Relaxed structures: CdOsF6

One point defect at a time was put into CdOsF6: F vacancy; Cd vacancy. The perfect cell has 32 atoms. Its lattice was held, and the atoms relaxed.

A neutral F vacancy in CdOsF6 (R-3), 32-atom cell, spin-polarized, relaxed in r2SCAN:
31
Lattice="-5.1498 -2.9733 4.9275 -5.1498 2.9733 -4.9275 0 -5.9465 -4.9275" pbc="T T T"
Cd -5.13 -2.996 -9.806
Os -2.696 -4.429 -7.169
F -7.001 -3.059 -6.357
F -4.32 -4.731 -6.221
F -4.28 -1.279 -6.126
F -5.764 -4.473 -3.917
F -5.869 -1.746 -3.838
F -3.484 -6.174 -3.72
F -6.268 1.43 -3.724
F -3.322 0.276 -3.632
F -0.734 -4.325 -3.529
F -8.619 -2.95 -3.546
F -8.659 -6.001 -3.363
Os -5.03 -3.109 -2.801
Os -10.25 -2.969 -2.435
F -4.141 -1.721 -1.774
F -4.288 -4.428 -1.626
F -7.055 0.176 -1.368
F -1.571 -2.98 -1.326
F -9.465 -1.608 -1.328
F -4.171 -7.41 -1.247
F -1.823 0.107 -1.183
F -7.239 -6.147 -0.841
F -6.34 -2.401 -0.68
Cd -5.27 -0.547 -0.174
Cd -2.647 -4.456 -0.067
Cd -7.51 -4.088 -0.125
F -3.497 -2.862 1.242
F -5.878 -4.624 1.274
F -6.196 -1.179 1.783
Os -2.671 -1.487 2.404

A neutral F vacancy in CdOsF6 (R-3), 32-atom cell, spin-polarized, relaxed in PBEsol:
31
Lattice="-5.2275 -3.0181 4.8867 -5.2275 3.0181 -4.8867 0 -6.0362 -4.8867" pbc="T T T"
F -4.416 -4.962 -6.31
F -7.113 -2.964 -6.346
F -4.255 -1.112 -6.142
F -2.345 -3.289 -5.864
Cd -10.382 -6.011 -4.893
F -3.566 -6.2 -3.707
F -5.967 -4.623 -3.692
F -6.375 1.586 -3.7
F -8.806 -2.934 -3.61
F -6.069 -1.931 -3.554
F -8.697 -6.354 -3.482
F -0.664 -4.423 -3.523
F -3.087 -0.025 -3.529
Os -2.686 -7.416 -2.507
Os -5.276 -3.326 -2.486
Os -2.703 1.361 -2.28
F -4.331 -4.643 -1.452
F -4.314 -2.018 -1.465
F -9.686 -1.487 -1.462
F -1.524 -2.988 -1.325
F -7.1 0.421 -1.318
F -4.171 -7.446 -1.237
F -1.887 0.07 -1.088
Cd -7.295 -4.06 -0.65
F -6.823 -1.983 -0.689
Cd -5.407 -0.481 -0.102
Cd -2.573 -4.428 -0.01
F -6.071 -4.776 1.167
F -3.443 -2.83 1.293
F -6.185 -1.353 1.852
Os -5.179 -5.974 2.397

A neutral Cd vacancy in CdOsF6 (R-3), 32-atom cell, spin-polarized, relaxed in r2SCAN:
{"group": "R-3", "cell": {"a": 10.3, "c": 14.782}, "sites": [["Cd", "9e", 0, 0.5, 0], ["F", "18f", 0.0007, 0.1517, 0.5779], ["F", "18f", 0.0017, 0.3472, 0.4246], ["F", "18f", 0.0163, 0.1895, 0.9068], ["F", "18f", 0.0169, 0.8359, 0.7553], ["Os", "3b", 0, 0, 0.5], ["Os", "9d", 0, 0.5, 0.5]]}

A neutral Cd vacancy in CdOsF6 (R-3), 32-atom cell, spin-polarized, relaxed in PBEsol:
{"group": "R-3", "cell": {"a": 10.455, "c": 14.66}, "sites": [["Cd", "9e", 0, 0.5, 0], ["F", "18f", 0.0028, 0.8521, 0.422], ["F", "18f", 0.0047, 0.3514, 0.4237], ["F", "18f", 0.0166, 0.8319, 0.7552], ["F", "18f", 0.0198, 0.1895, 0.907], ["Os", "3b", 0, 0, 0.5], ["Os", "9d", 0, 0.5, 0.5]]}
